Relaxed surfaces of BaMg2Cu9 (R-3m)

Miller indices refer to the conventional cell with roughly a = 5.1 Å, c = 24.7 Å. A slab's termination, or an adsorbate's site, needn't be the most stable one. Unless it was free, the lattice is the bulk crystal's, which may come from another functional.

A (10-11) slab with Ba4Cu9 beyond the crystal's formula (Ba6Cu27Mg4), relaxed in r2SCAN:
37
Lattice="5.117 0 0 -2.5585 8.1897 0 0 0 28.8764" pbc="T T F"
Ba 0 0.29 7.472
Ba 2.559 4.418 7.804
Cu 0 6.348 8.377
Cu 2.559 0.363 9.327
Cu 1.272 2.415 9.824
Cu 3.845 2.415 9.824
Cu 0 4.504 10.124
Cu -1.306 6.548 10.434
Cu 1.306 6.548 10.434
Cu 0 0.441 10.593
Mg 2.559 4.315 11.564
Cu 0 2.859 11.941
Ba 2.559 0.797 12.235
Cu 2.559 6.939 12.61
Mg 0 5.48 12.901
Cu 0 1.078 13.742
Cu 1.272 3.255 14.071
Cu 3.845 3.255 14.071
Cu 2.559 5.294 14.438
Cu -1.272 7.332 14.805
Cu 1.272 7.332 14.805
Cu 2.559 1.32 15.134
Mg 0 5.107 15.976
Cu 2.559 3.649 16.267
Ba 0 1.601 16.642
Cu 0 7.728 16.936
Mg 2.559 6.272 17.312
Cu 2.559 1.957 18.283
Cu 1.306 4.04 18.442
Cu 3.811 4.04 18.442
Cu 0 6.084 18.752
Cu -1.272 8.172 19.053
Cu 1.272 8.172 19.053
Cu 0 2.035 19.549
Cu 0 4.24 20.5
Ba 2.559 6.169 21.073
Ba 2.559 2.108 21.405

A (10-11) slab with Ba5Cu9 beyond the crystal's formula (Ba10Cu54Mg10), relaxed in r2SCAN:
74
Lattice="5.117 0 0 0 16.3793 0 0 0 28.8764" pbc="T T F"
Ba 0 0.618 7.472
Ba 2.559 8.166 7.488
Ba 0 12.701 7.794
Cu 0 6.157 8.449
Cu 2.559 14.605 8.363
Mg 2.559 4.645 8.754
Cu 0 8.493 9.273
Cu 2.559 0.383 9.353
Cu 1.31 2.469 9.837
Cu 3.807 2.469 9.837
Cu 1.281 10.59 9.77
Cu 3.837 10.59 9.77
Cu 2.559 12.704 10.084
Cu 0 4.484 10.192
Cu 1.25 14.756 10.423
Cu 3.867 14.756 10.423
Cu 1.316 6.538 10.455
Cu 3.801 6.538 10.455
Cu 0 0.476 10.561
Cu 2.559 8.647 10.581
Mg 0 12.511 11.529
Mg 2.559 4.307 11.716
Cu 2.559 11.065 11.896
Cu 0 2.824 11.968
Ba 0 8.991 12.194
Ba 2.559 0.781 12.252
Cu 2.559 6.959 12.612
Cu 0 15.128 12.613
Mg 0 5.487 12.915
Mg 2.559 13.677 12.89
Cu 2.559 9.293 13.723
Cu 0 1.057 13.779
Cu 1.289 11.458 14.044
Cu 3.828 11.458 14.044
Cu 1.269 3.237 14.096
Cu 3.848 3.237 14.096
Cu 2.559 5.294 14.438
Cu 0 13.483 14.438
Cu 1.269 7.351 14.78
Cu 3.848 7.351 14.78
Cu 1.289 15.509 14.833
Cu 3.828 15.509 14.833
Cu 0 9.53 15.097
Cu 2.559 1.294 15.153
Mg 0 5.1 15.961
Mg 2.559 13.29 15.986
Cu 2.559 3.628 16.265
Cu 0 11.839 16.263
Ba 2.559 9.806 16.624
Ba 0 1.596 16.682
Cu 0 7.764 16.908
Cu 2.559 15.902 16.98
Mg 2.559 6.281 17.16
Mg 0 14.456 17.348
Cu 2.559 1.941 18.295
Cu 0 10.111 18.316
Cu 1.316 4.049 18.421
Cu 3.801 4.049 18.421
Cu 1.25 12.211 18.453
Cu 3.867 12.211 18.453
Cu 0 6.103 18.685
Cu 2.559 14.263 18.792
Cu 1.31 8.119 19.04
Cu 3.807 8.119 19.04
Cu 1.281 16.377 19.107
Cu 3.837 16.377 19.107
Cu 2.559 10.204 19.523
Cu 0 2.094 19.604
Mg 2.559 5.943 20.123
Cu 0 4.43 20.427
Cu 2.559 12.362 20.514
Ba 0 14.266 21.082
Ba 2.559 2.421 21.388
Ba 0 9.969 21.404

A (10-11) slab with Ba2Cu7Mg4 beyond the crystal's formula (Ba4Cu25Mg8), relaxed in r2SCAN:
37
Lattice="5.117 0 0 -2.5585 8.1897 0 0 0 28.8764" pbc="T T F"
Ba 0 0.793 7.404
Mg 0 6.205 8.073
Mg 2.559 4.606 8.768
Cu 2.559 0.359 9.295
Cu 1.308 2.472 9.816
Cu 3.809 2.472 9.816
Cu 0 4.507 10.15
Cu -1.311 6.555 10.42
Cu 1.311 6.555 10.42
Cu 0 0.467 10.485
Mg 2.559 4.327 11.704
Cu 0 2.846 11.947
Ba 2.559 0.775 12.197
Cu 2.559 6.966 12.616
Mg 0 5.494 12.902
Cu 0 1.084 13.774
Cu 1.268 3.25 14.073
Cu 3.849 3.25 14.073
Cu 2.559 5.294 14.438
Cu -1.268 7.338 14.804
Cu 1.268 7.338 14.804
Cu 2.559 1.314 15.102
Mg 0 5.093 15.975
Cu 2.559 3.622 16.261
Ba 0 1.622 16.679
Cu 0 7.742 16.929
Mg 2.559 6.26 17.172
Cu 2.559 1.931 18.391
Cu 1.311 4.033 18.457
Cu 3.806 4.033 18.457
Cu 0 6.081 18.726
Cu -1.308 8.115 19.061
Cu 1.308 8.115 19.061
Cu 0 2.039 19.582
Mg 2.559 5.981 20.108
Mg 0 4.383 20.803
Ba 2.559 1.605 21.472
